Relaxed structures: Fm-3m Ar(110) on P2/c YTaO4(001)

3 cells of Ar(110) on 2 of YTaO4(001), with [001] along [100]; the film is strained by −1.1% and −1.3% in the plane and +1.8% along its normal. The learned potential PET-MAD placed the film on the substrate, for up to three pairs of terminations. DFT then relaxed up to 6 Å on each side of the interface, with the rest of the substrate held and the rest of the film rigid, and the same atoms of each slab alone.

The interface (Ar30O56Ta14Y14), relaxed in r2SCAN+rVV10:
114
Lattice="5.1082 0 0 0 10.8633 0 0 0 51.2" pbc="T T F"
O 0.202 2.719 6.588
O 0.202 8.15 6.588
O 3.307 0.319 6.759
O 3.307 5.75 6.759
Ta 4.409 1.507 7.636
Ta 4.409 6.939 7.636
Y 1.83 4.14 7.678
Y 1.83 9.572 7.678
O 0.621 0.375 8.387
O 0.621 5.806 8.387
O 3.093 2.471 8.728
O 3.093 7.902 8.728
O 0.446 2.992 9.198
O 0.446 8.424 9.198
O 3.041 5.033 9.453
O 3.041 10.465 9.453
Y 1.645 1.291 10.279
Ta 4.214 3.819 10.29
Y 1.645 6.723 10.279
Ta 4.214 9.251 10.29
O 0.248 5.043 11.096
O 0.248 10.475 11.096
O 2.868 3.033 11.504
O 2.868 8.465 11.504
O 0.135 2.419 11.715
O 0.135 7.851 11.715
O 2.726 0.444 12.131
O 2.726 5.876 12.131
Ta 3.907 1.658 12.924
Y 1.353 4.16 12.924
Ta 3.907 7.089 12.924
Y 1.353 9.592 12.924
O 5.089 0.444 13.716
O 5.089 5.876 13.716
O 2.576 2.379 14.199
O 2.576 7.81 14.199
O 4.938 3.053 14.278
O 4.938 8.485 14.278
O 2.425 4.988 14.76
O 2.425 10.419 14.76
Y 1.053 1.271 15.553
Ta 3.607 3.774 15.553
Y 1.053 6.703 15.553
Ta 3.607 9.206 15.553
O 4.788 4.988 16.346
O 4.788 10.419 16.346
O 2.275 3.053 16.828
O 2.275 8.485 16.828
O 4.637 2.379 16.907
O 4.637 7.81 16.907
O 2.124 0.444 17.389
O 2.124 5.876 17.389
Ta 3.306 1.658 18.182
Y 0.752 4.16 18.182
Ta 3.306 7.089 18.182
Y 0.752 9.592 18.182
O 4.488 0.444 18.975
O 4.488 5.876 18.975
O 1.968 2.413 19.4
O 1.969 7.844 19.402
O 4.345 3.037 19.599
O 4.346 8.468 19.6
O 1.849 5.033 20.016
O 1.85 10.463 20.016
Y 0.453 1.287 20.827
Ta 2.996 3.806 20.817
Y 0.453 6.718 20.831
Ta 2.997 9.236 20.819
O 4.15 5.039 21.662
O 4.152 10.469 21.661
O 1.662 2.969 21.92
O 1.662 8.402 21.924
O 4.123 2.475 22.357
O 4.123 7.907 22.361
O 1.461 0.368 22.72
O 1.466 5.793 22.723
Ta 2.788 1.519 23.442
Ta 2.792 6.944 23.447
Y 0.256 4.142 23.454
Y 0.262 9.58 23.454
O 3.89 0.338 24.325
O 3.903 5.769 24.331
O 1.925 2.726 24.513
O 1.919 8.14 24.52
Ar 1.095 10.708 26.497
Ar 4.666 3.349 26.629
Ar 4.864 7.4 27.151
Ar 2.295 5.299 28.646
Ar 2.505 1.75 29.152
Ar 2.465 8.951 29.259
Ar 5.029 3.614 30.948
Ar 5.026 7.159 31.011
Ar 5.044 10.827 31.05
Ar 2.482 1.782 32.875
Ar 2.482 5.403 32.875
Ar 2.482 9.024 32.875
Ar 5.037 3.592 34.738
Ar 5.037 7.213 34.738
Ar 5.037 10.835 34.738
Ar 2.482 1.782 36.601
Ar 2.482 5.403 36.601
Ar 2.482 9.024 36.601
Ar 5.037 3.592 38.465
Ar 5.037 7.213 38.465
Ar 5.037 10.835 38.465
Ar 2.473 1.767 40.49
Ar 2.473 5.388 40.49
Ar 2.473 9.009 40.49
Ar 4.999 3.574 42.433
Ar 4.999 7.195 42.433
Ar 4.999 10.816 42.433
Ar 2.44 1.768 44.402
Ar 2.44 5.39 44.402
Ar 2.44 9.011 44.402

The strained slab of Fm-3m Ar(110) alone (Ar30), relaxed in r2SCAN+rVV10:
30
Lattice="5.1082 0 0 0 10.8633 0 0 0 30.72" pbc="T T F"
Ar 5.033 7.22 6.649
Ar 5.008 10.835 6.648
Ar 5.036 3.594 6.656
Ar 2.476 1.773 8.601
Ar 2.491 5.392 8.599
Ar 2.48 9.018 8.6
Ar 5.051 3.604 10.548
Ar 5.054 7.213 10.547
Ar 5.052 10.837 10.544
Ar 2.525 1.819 12.545
Ar 2.525 5.441 12.545
Ar 2.525 9.062 12.545
Ar 5.079 0.009 14.408
Ar 5.079 3.63 14.408
Ar 5.079 7.251 14.408
Ar 2.525 1.819 16.271
Ar 2.525 5.441 16.271
Ar 2.525 9.062 16.271
Ar 5.079 0.009 18.135
Ar 5.079 3.63 18.135
Ar 5.079 7.251 18.135
Ar 2.515 1.805 20.16
Ar 2.515 5.426 20.16
Ar 2.515 9.047 20.16
Ar 5.041 3.611 22.103
Ar 5.041 7.232 22.103
Ar 5.041 10.854 22.103
Ar 2.482 1.806 24.072
Ar 2.482 5.427 24.072
Ar 2.482 9.049 24.072
